Relaxed structures from a DFT study of these cases:
- atomic N on the Rh(110) surface; 1.6 N atoms/nm²
- subsurface interstitial N under the Rh(110) surface; 1.6 N atoms/nm²
- inward diffusion of N at the Rh(110) surface; 1.6 N atoms/nm²
- outward diffusion of N at the Rh(110) surface; 1.6 N atoms/nm²
- the transition state for diffusion of N into the Rh(110) surface; 1.6 N atoms/nm²

They can include metastable forms, forms that only their symmetry keeps from distorting, and reference structures, such as a clean host or a free molecule. Many lattices were held, and may come from another functional. Learned potentials proposed many of the starting structures, and made any amorphous part.

A slab (1 N and 48 Rh atoms), relaxed in rev-vdW-DF2 with the first 12 atoms held:
49
Lattice="8.0755 0 0 -2.6918 7.6136 0 0 0 22.9" pbc="T T F"
Rh 5.832 0.634 5.5
Rh 1.346 1.903 5.5
Rh 4.935 3.172 5.5
Rh 0.449 4.441 5.5
Rh 4.038 5.71 5.5
Rh -0.449 6.979 5.5
Rh 0 0 6.846
Rh 3.589 1.269 6.846
Rh -0.897 2.538 6.846
Rh 2.692 3.807 6.846
Rh -1.794 5.076 6.846
Rh 1.794 6.345 6.846
Rh 5.832 0.635 8.137
Rh 1.344 1.903 8.133
Rh 4.935 3.174 8.137
Rh 0.449 4.441 8.139
Rh 4.038 5.709 8.136
Rh -0.447 6.98 8.133
Rh 0 0.003 9.529
Rh 3.589 1.266 9.529
Rh -0.897 2.539 9.54
Rh 2.69 3.809 9.533
Rh -1.793 5.074 9.533
Rh 1.794 6.344 9.539
Rh 5.832 0.635 10.815
Rh 1.349 1.898 10.812
Rh 4.938 3.179 10.811
Rh 0.449 4.441 10.819
Rh 4.034 5.703 10.811
Rh -0.452 6.985 10.812
Rh 3.607 1.277 12.156
Rh -0.89 2.536 12.188
Rh 2.682 3.798 12.179
Rh -1.785 5.085 12.179
Rh 1.787 6.346 12.188
Rh 5.365 7.605 12.156
Rh 4.914 3.16 13.538
Rh 4.059 5.722 13.538
Rh 5.832 0.635 13.555
Rh 1.328 1.953 13.552
Rh 0.449 4.441 13.628
Rh -0.431 6.929 13.552
Rh 3.635 1.286 14.848
Rh 7.105 2.554 14.784
Rh 2.732 3.865 14.78
Rh 6.241 5.017 14.78
Rh 1.868 6.329 14.784
Rh 5.338 7.596 14.848
N 1.795 0.634 14.951

A slab (1 N and 48 Rh atoms), relaxed in rev-vdW-DF2 with the first 12 atoms held:
49
Lattice="8.0755 0 0 -2.6918 7.6136 0 0 0 22.9" pbc="T T F"
Rh 5.832 0.634 5.5
Rh 1.346 1.903 5.5
Rh 4.935 3.172 5.5
Rh 0.449 4.441 5.5
Rh 4.038 5.71 5.5
Rh -0.449 6.979 5.5
Rh 0 0 6.846
Rh 3.589 1.269 6.846
Rh -0.897 2.538 6.846
Rh 2.692 3.807 6.846
Rh -1.794 5.076 6.846
Rh 1.794 6.345 6.846
Rh 5.833 0.634 8.138
Rh 1.348 1.903 8.138
Rh 4.934 3.171 8.138
Rh 0.45 4.443 8.138
Rh 4.036 5.711 8.138
Rh -0.45 6.979 8.138
Rh 0 0 9.54
Rh 3.59 1.268 9.533
Rh -0.893 2.537 9.529
Rh 2.692 3.807 9.533
Rh 6.277 5.076 9.529
Rh 1.794 6.346 9.533
Rh 5.834 0.634 10.818
Rh 1.344 1.902 10.816
Rh 4.937 3.173 10.805
Rh 0.447 4.44 10.805
Rh 4.039 5.712 10.816
Rh -0.45 6.98 10.818
Rh 0 0 12.183
Rh 3.595 1.265 12.168
Rh -0.9 2.546 12.191
Rh 2.692 3.807 12.17
Rh -1.792 5.067 12.192
Rh 1.789 6.349 12.168
Rh 4.906 3.161 13.519
Rh 0.477 4.453 13.52
Rh 5.828 0.636 13.572
Rh 1.35 1.907 13.566
Rh 4.034 5.707 13.566
Rh -0.445 6.977 13.572
Rh 0 0 14.776
Rh 3.589 1.267 14.765
Rh -0.883 2.501 14.845
Rh 2.692 3.807 14.76
Rh 6.267 5.113 14.845
Rh 1.795 6.346 14.765
N -1.346 3.806 15.998

A slab (1 N and 48 Rh atoms), relaxed in rev-vdW-DF2 with the first 12 atoms held:
49
Lattice="8.0755 0 0 -2.6918 7.6136 0 0 0 22.9" pbc="T T F"
Rh 5.832 0.634 5.5
Rh 1.346 1.903 5.5
Rh 4.935 3.172 5.5
Rh 0.449 4.441 5.5
Rh 4.038 5.71 5.5
Rh -0.449 6.979 5.5
Rh 0 0 6.846
Rh 3.589 1.269 6.846
Rh -0.897 2.538 6.846
Rh 2.692 3.807 6.846
Rh -1.794 5.076 6.846
Rh 1.794 6.345 6.846
Rh 5.833 0.636 8.138
Rh 1.347 1.903 8.137
Rh 4.933 3.171 8.133
Rh 0.448 4.442 8.139
Rh 4.037 5.71 8.137
Rh -0.449 6.978 8.136
Rh 0.005 0.003 9.53
Rh 3.593 1.272 9.536
Rh -0.897 2.54 9.537
Rh 2.695 3.808 9.532
Rh -1.791 5.075 9.535
Rh 1.797 6.344 9.534
Rh 5.834 0.635 10.811
Rh 1.35 1.907 10.81
Rh 4.936 3.17 10.823
Rh 0.45 4.442 10.819
Rh 4.039 5.712 10.811
Rh -0.447 6.977 10.816
Rh 0.01 0.001 12.169
Rh 3.587 1.262 12.183
Rh 7.162 2.543 12.188
Rh 2.691 3.812 12.179
Rh 6.24 5.053 12.166
Rh 1.795 6.345 12.177
Rh 1.332 1.902 13.504
Rh 0.439 4.444 13.541
Rh -0.449 6.968 13.536
Rh 5.873 0.614 13.554
Rh 4.056 5.755 13.557
Rh 4.965 3.181 13.685
Rh 0.04 0.013 14.768
Rh 3.612 1.22 14.825
Rh -0.821 2.534 14.79
Rh 2.682 3.861 14.824
Rh -1.744 5.123 14.783
Rh 1.791 6.342 14.765
N 4.168 2.9 15.495

A slab (1 N and 48 Rh atoms), relaxed in rev-vdW-DF2 with the first 12 atoms held:
49
Lattice="8.0755 0 0 -2.6918 7.6136 0 0 0 22.9" pbc="T T F"
Rh 5.832 0.634 5.5
Rh 1.346 1.903 5.5
Rh 4.935 3.172 5.5
Rh 0.449 4.441 5.5
Rh 4.038 5.71 5.5
Rh -0.449 6.979 5.5
Rh 0 0 6.846
Rh 3.589 1.269 6.846
Rh -0.897 2.538 6.846
Rh 2.692 3.807 6.846
Rh -1.794 5.076 6.846
Rh 1.794 6.345 6.846
Rh 5.834 0.634 8.138
Rh 1.343 1.904 8.134
Rh 4.933 3.172 8.139
Rh 0.448 4.44 8.135
Rh 4.036 5.711 8.142
Rh -0.451 6.977 8.132
Rh 0.002 0 9.537
Rh 3.587 1.268 9.518
Rh -0.897 2.537 9.54
Rh 2.69 3.803 9.54
Rh -1.794 5.079 9.541
Rh 1.794 6.345 9.539
Rh 5.834 0.636 10.81
Rh 1.359 1.898 10.819
Rh 4.94 3.175 10.812
Rh 0.444 4.442 10.811
Rh 4.036 5.707 10.825
Rh -0.427 6.993 10.806
Rh 3.587 1.269 12.22
Rh 7.178 2.535 12.178
Rh 2.681 3.82 12.189
Rh 6.268 5.081 12.181
Rh 1.797 6.329 12.188
Rh 5.372 7.603 12.173
Rh 1.318 1.902 13.516
Rh 0.412 4.436 13.522
Rh -0.468 6.957 13.518
Rh 5.858 0.586 13.64
Rh 4.921 3.227 13.642
Rh 4.029 5.709 13.613
N 4.246 1.501 14.122
Rh 0.031 0.01 14.78
Rh -0.833 2.568 14.805
Rh 2.582 3.81 14.803
Rh -1.777 5.078 14.793
Rh 1.717 6.274 14.805
Rh 2.953 1.038 15.338

A slab (1 N and 48 Rh atoms), relaxed in rev-vdW-DF2 with the first 12 atoms held:
49
Lattice="8.0755 0 0 -2.6918 7.6136 0 0 0 22.9" pbc="T T F"
Rh 5.832 0.634 5.5
Rh 1.346 1.903 5.5
Rh 4.935 3.172 5.5
Rh 0.449 4.441 5.5
Rh 4.038 5.71 5.5
Rh -0.449 6.979 5.5
Rh 0 0 6.846
Rh 3.589 1.269 6.846
Rh -0.897 2.538 6.846
Rh 2.692 3.807 6.846
Rh -1.794 5.076 6.846
Rh 1.794 6.345 6.846
Rh 5.834 0.635 8.127
Rh 1.344 1.904 8.132
Rh 4.935 3.174 8.133
Rh 0.448 4.44 8.133
Rh 4.039 5.709 8.132
Rh -0.45 6.978 8.127
Rh 0 0 9.531
Rh 3.591 1.267 9.526
Rh -0.894 2.543 9.532
Rh 2.692 3.807 9.528
Rh 6.277 5.071 9.532
Rh 1.793 6.347 9.527
Rh 5.851 0.639 10.792
Rh 1.351 1.902 10.816
Rh 4.937 3.17 10.821
Rh 0.447 4.443 10.82
Rh 4.032 5.711 10.816
Rh -0.467 6.974 10.792
Rh 0 0 12.172
Rh 3.574 1.31 12.158
Rh -0.897 2.542 12.177
Rh 2.692 3.807 12.169
Rh 6.281 5.072 12.176
Rh 1.81 6.303 12.157
Rh 5.897 0.659 13.593
Rh 1.312 1.914 13.572
Rh 4.947 3.198 13.574
Rh 0.437 4.416 13.573
Rh 4.072 5.7 13.571
Rh -0.513 6.956 13.593
N 4.036 0.006 13.801
Rh 2.691 3.808 14.748
Rh 0 0.001 14.796
Rh -0.902 2.556 14.796
Rh 6.285 5.059 14.796
Rh 3.531 1.421 15.004
Rh 1.852 6.196 14.998

A slab (1 N and 48 Rh atoms), relaxed in rev-vdW-DF2 with the first 12 atoms held:
49
Lattice="8.0755 0 0 -2.6918 7.6136 0 0 0 22.9" pbc="T T F"
Rh 5.832 0.634 5.5
Rh 1.346 1.903 5.5
Rh 4.935 3.172 5.5
Rh 0.449 4.441 5.5
Rh 4.038 5.71 5.5
Rh -0.449 6.979 5.5
Rh 0 0 6.846
Rh 3.589 1.269 6.846
Rh -0.897 2.538 6.846
Rh 2.692 3.807 6.846
Rh -1.794 5.076 6.846
Rh 1.794 6.345 6.846
Rh 5.855 0.642 8.11
Rh 1.334 1.905 8.143
Rh 4.944 3.181 8.143
Rh 0.44 4.432 8.143
Rh 4.049 5.709 8.143
Rh -0.472 6.972 8.11
Rh 0 0 9.546
Rh 3.569 1.33 9.478
Rh 7.172 2.544 9.546
Rh -1.788 5.07 9.546
Rh 1.815 6.284 9.478
Rh 2.692 3.807 9.568
Rh 1.311 1.921 10.847
Rh 4.073 5.693 10.847
N 4.038 0 10.894
Rh 5.917 0.665 10.871
Rh 4.947 3.206 10.85
Rh 0.436 4.407 10.85
Rh -0.533 6.949 10.871
Rh 0 0 12.246
Rh -0.898 2.544 12.245
Rh 2.692 3.807 12.224
Rh 6.282 5.07 12.245
Rh 3.564 1.328 12.318
Rh 1.819 6.285 12.318
Rh 1.334 1.905 13.63
Rh 4.945 3.18 13.621
Rh 0.439 4.434 13.621
Rh 4.049 5.709 13.63
Rh 5.847 0.641 13.695
Rh -0.464 6.973 13.694
Rh 0 0 14.838
Rh -0.894 2.547 14.842
Rh 2.692 3.807 14.823
Rh 6.278 5.067 14.842
Rh 3.585 1.278 14.863
Rh 1.798 6.336 14.863

A slab (1 N and 48 Rh atoms), relaxed in rev-vdW-DF2 with the first 12 atoms held:
49
Lattice="8.0755 0 0 -2.6918 7.6136 0 0 0 22.9" pbc="T T F"
Rh 5.832 0.634 5.5
Rh 1.346 1.903 5.5
Rh 4.935 3.172 5.5
Rh 0.449 4.441 5.5
Rh 4.038 5.71 5.5
Rh -0.449 6.979 5.5
Rh 0 0 6.846
Rh 3.589 1.269 6.846
Rh -0.897 2.538 6.846
Rh 2.692 3.807 6.846
Rh -1.794 5.076 6.846
Rh 1.794 6.345 6.846
Rh 5.81 0.637 8.137
Rh 1.342 1.924 8.121
Rh 0.45 4.439 8.149
Rh 4.019 5.695 8.139
Rh -0.419 6.969 8.133
Rh 4.932 3.171 8.153
Rh 0.101 0.031 9.378
Rh 2.664 3.777 9.547
Rh 3.543 1.271 9.553
Rh -0.9 2.553 9.566
Rh -1.786 5.063 9.565
Rh 1.775 6.338 9.555
Rh 5.685 0.723 10.884
Rh 1.332 1.904 10.877
Rh 4.927 3.17 10.852
Rh 0.446 4.441 10.859
Rh 3.977 5.548 10.882
Rh -0.446 6.971 10.87
N 4.572 7.327 10.967
Rh -1.768 5.071 12.25
Rh 3.548 1.268 12.262
Rh -0.886 2.559 12.252
Rh 2.665 3.784 12.264
Rh 1.77 6.335 12.268
Rh 0.153 0.054 12.524
Rh 4.943 3.176 13.601
Rh 5.842 0.633 13.673
Rh 1.37 1.947 13.741
Rh 0.465 4.444 13.654
Rh 4.046 5.721 13.663
Rh -0.391 6.969 13.72
Rh 6.282 5.067 14.847
Rh 3.627 1.296 14.857
Rh 7.161 2.549 14.853
Rh 2.74 3.828 14.866
Rh 1.84 6.348 14.873
Rh -2.686 7.61 15.009

A slab (1 N and 48 Rh atoms), relaxed in rev-vdW-DF2 with the first 12 atoms held:
49
Lattice="8.0755 0 0 -2.6918 7.6136 0 0 0 22.9" pbc="T T F"
Rh 5.832 0.634 5.5
Rh 1.346 1.903 5.5
Rh 4.935 3.172 5.5
Rh 0.449 4.441 5.5
Rh 4.038 5.71 5.5
Rh -0.449 6.979 5.5
Rh 0 0 6.846
Rh 3.589 1.269 6.846
Rh -0.897 2.538 6.846
Rh 2.692 3.807 6.846
Rh -1.794 5.076 6.846
Rh 1.794 6.345 6.846
Rh 5.832 0.638 8.13
Rh 1.346 1.903 8.131
Rh 4.935 3.169 8.13
Rh 0.454 4.447 8.134
Rh 4.038 5.71 8.138
Rh -0.453 6.974 8.134
Rh -0.001 0.001 9.54
Rh 3.571 1.26 9.506
Rh -0.879 2.546 9.506
Rh 2.693 3.806 9.54
Rh -1.793 5.074 9.541
Rh 1.793 6.346 9.541
Rh 5.849 0.587 10.806
Rh 1.346 1.903 10.81
Rh 4.919 3.219 10.806
Rh 0.45 4.448 10.813
Rh 4.038 5.71 10.841
Rh -0.45 6.972 10.814
Rh 3.505 1.236 12.201
Rh -0.811 2.571 12.201
Rh 2.67 3.827 12.208
Rh -1.795 5.104 12.21
Rh 1.794 6.315 12.211
Rh -2.67 7.593 12.208
N 5.385 1.903 12.338
Rh 1.346 1.903 13.571
Rh 0.439 4.449 13.566
Rh 4.037 5.71 13.625
Rh -0.438 6.971 13.566
Rh 5.855 0.573 13.77
Rh 4.914 3.232 13.77
Rh 0.054 0.016 14.826
Rh 2.639 3.79 14.826
Rh -1.748 5.094 14.83
Rh 1.748 6.326 14.83
Rh 3.515 1.244 14.861
Rh -0.822 2.562 14.861
